Relaxed surfaces of CuAl (C2/m)

Miller indices refer to the conventional cell with roughly a = 12.1 Å, b = 4.1 Å, c = 6.9 Å, beta = 125.0°. A slab's termination, or an adsorbate's site, needn't be the most stable one. Unless it was free, the lattice is the bulk crystal's, which may come from another functional.

A (010) slab (20 Al and 20 Cu atoms), relaxed in r2SCAN:
40
Lattice="6.8589 0 0 -0.0144 9.823 0 0 0 20.2357" pbc="T T F"
Cu 0 0 7.05
Al 2.611 3.661 6.986
Al -0.007 4.911 6.969
Al 4.233 6.162 6.986
Cu 2.379 1.042 7.075
Al 4.827 1.513 7.102
Cu 0.255 2.518 7.102
Cu 6.589 7.305 7.102
Al 2.018 8.31 7.102
Cu 4.466 8.78 7.075
Al 3.429 0 9.115
Al 0.84 1.177 9.076
Cu 3.31 2.402 9.136
Al 5.549 3.389 9.052
Cu 1.148 3.852 9.125
Cu 3.422 4.911 9.068
Cu 5.697 5.971 9.125
Al 1.296 6.434 9.052
Cu 3.534 7.421 9.136
Al 6.004 8.646 9.076
Cu 2.274 1.06 11.111
Cu 0.112 2.509 11.1
Al -0.007 4.911 11.121
Cu 6.732 7.314 11.1
Cu 4.57 8.763 11.111
Cu 0 0 11.168
Al 4.732 1.522 11.184
Al 2.582 3.734 11.159
Al 4.263 6.089 11.159
Al 2.112 8.301 11.184
Cu 3.167 2.393 13.133
Al 5.454 3.399 13.134
Al 1.39 6.424 13.134
Cu 3.677 7.43 13.133
Al 0.811 1.25 13.25
Cu 1.044 3.869 13.161
Cu 3.422 4.911 13.186
Cu 5.801 5.954 13.161
Al 6.033 8.573 13.25
Al 3.429 0 13.267

A (010) slab with H added as an adsorbate (20 Al, 20 Cu and 1 H atoms), relaxed in r2SCAN with the first 20 atoms held:
41
Lattice="6.8589 0 0 -0.0144 9.823 0 0 0 20.2357" pbc="T T F"
Al 2.611 3.661 5.736
Al -0.007 4.911 5.719
Al 4.233 6.162 5.736
Cu 0 0 5.8
Cu 2.379 1.042 5.825
Cu 4.466 8.78 5.825
Al 4.827 1.513 5.852
Cu 0.255 2.518 5.852
Cu 6.589 7.305 5.852
Al 2.018 8.31 5.852
Al 0.84 1.177 7.826
Al 5.549 3.389 7.802
Cu 3.422 4.911 7.818
Al 1.296 6.434 7.802
Al 6.004 8.646 7.826
Al 3.429 0 7.865
Cu 3.31 2.402 7.886
Cu 1.148 3.852 7.875
Cu 5.697 5.971 7.875
Cu 3.534 7.421 7.886
Cu 0 0 9.86
Cu 2.268 1.044 9.874
Al 4.73 1.519 9.936
Cu 0.102 2.502 9.862
Al 2.586 3.723 9.912
Al -0.007 4.911 9.87
Al 4.259 6.1 9.912
Cu 6.743 7.321 9.862
Al 2.115 8.304 9.936
Cu 4.576 8.779 9.874
Cu 3.188 2.396 11.902
Al 5.458 3.405 11.888
Cu 1.044 3.896 11.926
Cu 3.422 4.911 11.941
Cu 5.8 5.927 11.926
Al 1.386 6.418 11.888
Cu 3.657 7.427 11.902
Al 3.429 0 11.999
Al 0.869 1.353 11.978
Al 5.975 8.47 11.978
H 0 0 12.781

A (010) slab with H added as an adsorbate (20 Al, 20 Cu and 1 H atoms), relaxed in r2SCAN with the first 20 atoms held:
41
Lattice="6.8589 0 0 -0.0144 9.823 0 0 0 20.2357" pbc="T T F"
Al 2.611 3.661 5.736
Al -0.007 4.911 5.719
Al 4.233 6.162 5.736
Cu 0 0 5.8
Cu 2.379 1.042 5.825
Cu 4.466 8.78 5.825
Al 4.827 1.513 5.852
Cu 0.255 2.518 5.852
Cu 6.589 7.305 5.852
Al 2.018 8.31 5.852
Al 0.84 1.177 7.826
Al 5.549 3.389 7.802
Cu 3.422 4.911 7.818
Al 1.296 6.434 7.802
Al 6.004 8.646 7.826
Al 3.429 0 7.865
Cu 3.31 2.402 7.886
Cu 1.148 3.852 7.875
Cu 5.697 5.971 7.875
Cu 3.534 7.421 7.886
Cu 6.716 7.314 9.848
Cu 6.846 0 9.896
Cu 2.275 1.076 9.882
Al 4.735 1.531 9.944
Cu 0.128 2.517 9.869
Al 2.599 3.727 9.872
Al 0.024 4.917 9.878
Al 4.256 6.069 9.92
Al 2.098 8.318 9.919
Cu 4.557 8.767 9.872
Cu 3.162 2.389 11.926
Al 5.479 3.4 11.858
Cu 5.803 5.945 11.92
Al 1.373 6.478 11.873
Cu 3.673 7.424 11.884
Al 0.754 1.201 11.983
Cu 1.052 3.864 11.952
Cu 3.407 4.909 11.973
Al 6.026 8.568 12.001
Al 3.398 9.81 12.027
H 2.517 3.704 12.858

A (010) slab with H added as an adsorbate (20 Al, 20 Cu and 1 H atoms), relaxed in r2SCAN with the first 20 atoms held:
41
Lattice="6.8589 0 0 -0.0144 9.823 0 0 0 20.2357" pbc="T T F"
Al 2.611 3.661 5.736
Al -0.007 4.911 5.719
Al 4.233 6.162 5.736
Cu 0 0 5.8
Cu 2.379 1.042 5.825
Cu 4.466 8.78 5.825
Al 4.827 1.513 5.852
Cu 0.255 2.518 5.852
Cu 6.589 7.305 5.852
Al 2.018 8.31 5.852
Al 0.84 1.177 7.826
Al 5.549 3.389 7.802
Cu 3.422 4.911 7.818
Al 1.296 6.434 7.802
Al 6.004 8.646 7.826
Al 3.429 0 7.865
Cu 3.31 2.402 7.886
Cu 1.148 3.852 7.875
Cu 5.697 5.971 7.875
Cu 3.534 7.421 7.886
Cu 0.006 0.006 9.887
Cu 2.267 1.057 9.869
Al 4.728 1.519 9.926
Cu 0.108 2.508 9.861
Al 2.574 3.737 9.902
Al 6.83 4.908 9.87
Al 4.258 6.113 9.902
Cu 6.737 7.312 9.883
Al 2.114 8.3 9.89
Cu 4.574 8.752 9.877
Al 1.436 6.389 11.811
Cu 3.159 2.401 11.884
Al 5.456 3.383 11.894
Cu 1.039 3.87 11.917
Cu 3.432 4.889 11.914
Cu 5.813 5.95 11.937
Cu 3.711 7.435 11.94
Al 3.376 0.011 11.982
Al 0.786 1.263 12.015
Al 6.047 8.63 11.96
H 5.144 7.207 12.913

A (010) slab with H added as an adsorbate (20 Al, 20 Cu and 1 H atoms), relaxed in r2SCAN with the first 20 atoms held:
41
Lattice="6.8589 0 0 -0.0144 9.823 0 0 0 20.2357" pbc="T T F"
Al 2.611 3.661 5.736
Al -0.007 4.911 5.719
Al 4.233 6.162 5.736
Cu 0 0 5.8
Cu 2.379 1.042 5.825
Cu 4.466 8.78 5.825
Al 4.827 1.513 5.852
Cu 0.255 2.518 5.852
Cu 6.589 7.305 5.852
Al 2.018 8.31 5.852
Al 0.84 1.177 7.826
Al 5.549 3.389 7.802
Cu 3.422 4.911 7.818
Al 1.296 6.434 7.802
Al 6.004 8.646 7.826
Al 3.429 0 7.865
Cu 3.31 2.402 7.886
Cu 1.148 3.852 7.875
Cu 5.697 5.971 7.875
Cu 3.534 7.421 7.886
Cu 0.101 2.519 9.804
Cu 6.743 7.304 9.804
Cu 0 0 9.866
Cu 2.268 1.053 9.921
Al 4.737 1.528 9.938
Al 2.564 3.755 9.884
Al -0.007 4.911 9.859
Al 4.28 6.068 9.884
Al 2.107 8.295 9.938
Cu 4.577 8.769 9.921
Cu 3.15 2.439 11.828
Cu 3.695 7.384 11.828
Al 0.67 1.306 11.947
Al 5.453 3.414 11.877
Cu 1.036 3.875 11.9
Cu 3.422 4.911 11.927
Cu 5.809 5.948 11.9
Al 1.392 6.409 11.877
Al 6.174 8.517 11.947
Al 3.429 0 11.992
H 3.429 0 13.6

A (010) slab with Cl added as an adsorbate (20 Al, 1 Cl and 20 Cu atoms), relaxed in r2SCAN with the first 20 atoms held:
41
Lattice="6.8589 0 0 -0.0144 9.823 0 0 0 20.2357" pbc="T T F"
Al 2.611 3.661 5.736
Al -0.007 4.911 5.719
Al 4.233 6.162 5.736
Cu 0 0 5.8
Cu 2.379 1.042 5.825
Cu 4.466 8.78 5.825
Al 4.827 1.513 5.852
Cu 0.255 2.518 5.852
Cu 6.589 7.305 5.852
Al 2.018 8.31 5.852
Al 0.84 1.177 7.826
Al 5.549 3.389 7.802
Cu 3.422 4.911 7.818
Al 1.296 6.434 7.802
Al 6.004 8.646 7.826
Al 3.429 0 7.865
Cu 3.31 2.402 7.886
Cu 1.148 3.852 7.875
Cu 5.697 5.971 7.875
Cu 3.534 7.421 7.886
Cu 0 0 9.913
Cu 2.28 1.031 9.872
Al 4.736 1.526 9.935
Cu 0.102 2.503 9.853
Al 2.588 3.718 9.905
Al -0.007 4.911 9.854
Al 4.257 6.105 9.905
Cu 6.743 7.32 9.853
Al 2.108 8.297 9.935
Cu 4.564 8.792 9.872
Cu 3.218 2.405 11.893
Al 5.469 3.422 11.868
Cu 1.051 3.919 11.915
Cu 3.422 4.911 11.937
Cu 5.794 5.904 11.915
Al 1.375 6.4 11.868
Cu 3.626 7.418 11.893
Al 3.429 0 11.992
Al 0.93 1.441 11.968
Al 5.915 8.382 11.968
Cl 0 0 13.539

A (010) slab with Cl added as an adsorbate (20 Al, 1 Cl and 20 Cu atoms), relaxed in r2SCAN with the first 20 atoms held:
41
Lattice="6.8589 0 0 -0.0144 9.823 0 0 0 20.2357" pbc="T T F"
Al 2.611 3.661 5.736
Al -0.007 4.911 5.719
Al 4.233 6.162 5.736
Cu 0 0 5.8
Cu 2.379 1.042 5.825
Cu 4.466 8.78 5.825
Al 4.827 1.513 5.852
Cu 0.255 2.518 5.852
Cu 6.589 7.305 5.852
Al 2.018 8.31 5.852
Al 0.84 1.177 7.826
Al 5.549 3.389 7.802
Cu 3.422 4.911 7.818
Al 1.296 6.434 7.802
Al 6.004 8.646 7.826
Al 3.429 0 7.865
Cu 3.31 2.402 7.886
Cu 1.148 3.852 7.875
Cu 5.697 5.971 7.875
Cu 3.534 7.421 7.886
Cu 2.294 1.042 9.836
Cu 6.728 7.308 9.826
Cu 6.846 -0.001 9.93
Al 4.756 1.528 9.937
Cu 0.151 2.5 9.935
Al 2.601 3.745 9.877
Al 6.836 4.903 9.854
Al 4.251 6.128 9.897
Al 2.104 8.309 9.908
Cu 4.559 8.777 9.868
Cu 3.141 2.391 11.818
Cu 1.111 3.986 11.83
Al 5.417 3.413 11.922
Cu 3.439 4.929 11.922
Cu 5.805 5.935 11.886
Al 1.388 6.47 11.883
Cu 3.684 7.431 11.885
Al 0.86 1.109 12.004
Al 6.049 8.508 11.978
Al 3.436 9.819 12.025
Cl 6.564 2.281 13.703

A (010) slab with Cl added as an adsorbate (20 Al, 1 Cl and 20 Cu atoms), relaxed in r2SCAN with the first 20 atoms held:
41
Lattice="6.8589 0 0 -0.0144 9.823 0 0 0 20.2357" pbc="T T F"
Al 2.611 3.661 5.736
Al -0.007 4.911 5.719
Al 4.233 6.162 5.736
Cu 0 0 5.8
Cu 2.379 1.042 5.825
Cu 4.466 8.78 5.825
Al 4.827 1.513 5.852
Cu 0.255 2.518 5.852
Cu 6.589 7.305 5.852
Al 2.018 8.31 5.852
Al 0.84 1.177 7.826
Al 5.549 3.389 7.802
Cu 3.422 4.911 7.818
Al 1.296 6.434 7.802
Al 6.004 8.646 7.826
Al 3.429 0 7.865
Cu 3.31 2.402 7.886
Cu 1.148 3.852 7.875
Cu 5.697 5.971 7.875
Cu 3.534 7.421 7.886
Cu 2.283 1.081 9.818
Cu 0.123 2.51 9.848
Cu 6.726 7.308 9.82
Cu 0.004 0.011 9.943
Al 4.748 1.515 9.924
Al 2.575 3.725 9.887
Al 0.007 4.91 9.863
Al 4.275 6.051 9.875
Al 2.088 8.315 9.91
Cu 4.569 8.773 9.953
Cu 3.175 2.412 11.838
Cu 3.571 7.365 11.766
Al 5.447 3.427 11.855
Cu 1.036 3.866 11.905
Cu 3.389 4.904 11.917
Cu 5.766 5.963 11.879
Al 1.327 6.411 11.941
Al 3.368 0.001 11.996
Al 0.883 1.276 11.976
Al 6.199 8.544 12
Cl 4.826 9.326 13.78

A (010) slab (20 Al and 20 Cu atoms), relaxed in RPBE:
40
Lattice="6.9904 0 0 0.0079 10.0178 0 0 0 20.346" pbc="T T F"
Cu 0 0 7.009
Cu 2.44 1.069 7.049
Al 2.687 3.749 6.983
Al 0.004 5.009 6.968
Al 4.311 6.269 6.983
Cu 4.558 8.948 7.049
Al 4.933 1.544 7.13
Cu 0.269 2.578 7.074
Cu 6.729 7.44 7.074
Al 2.066 8.474 7.13
Al 3.495 0 9.148
Al 0.851 1.185 9.091
Al 5.663 3.462 9.085
Cu 3.499 5.009 9.117
Al 1.335 6.556 9.085
Al 6.148 8.833 9.091
Cu 3.388 2.45 9.186
Cu 1.181 3.923 9.168
Cu 5.817 6.095 9.168
Cu 3.611 7.568 9.186
Cu 0 0 11.229
Cu 2.318 1.086 11.178
Cu 0.111 2.559 11.16
Al 0.004 5.009 11.198
Cu 6.887 7.459 11.16
Cu 4.681 8.932 11.178
Al 4.826 1.547 11.261
Al 2.649 3.824 11.255
Al 4.35 6.194 11.255
Al 2.172 8.47 11.261
Al 5.557 3.465 13.216
Al 1.441 6.553 13.216
Cu 3.23 2.431 13.272
Cu 1.059 3.94 13.297
Cu 3.499 5.009 13.337
Cu 5.939 6.078 13.297
Cu 3.768 7.587 13.272
Al 3.495 0 13.378
Al 0.812 1.26 13.363
Al 6.187 8.757 13.363
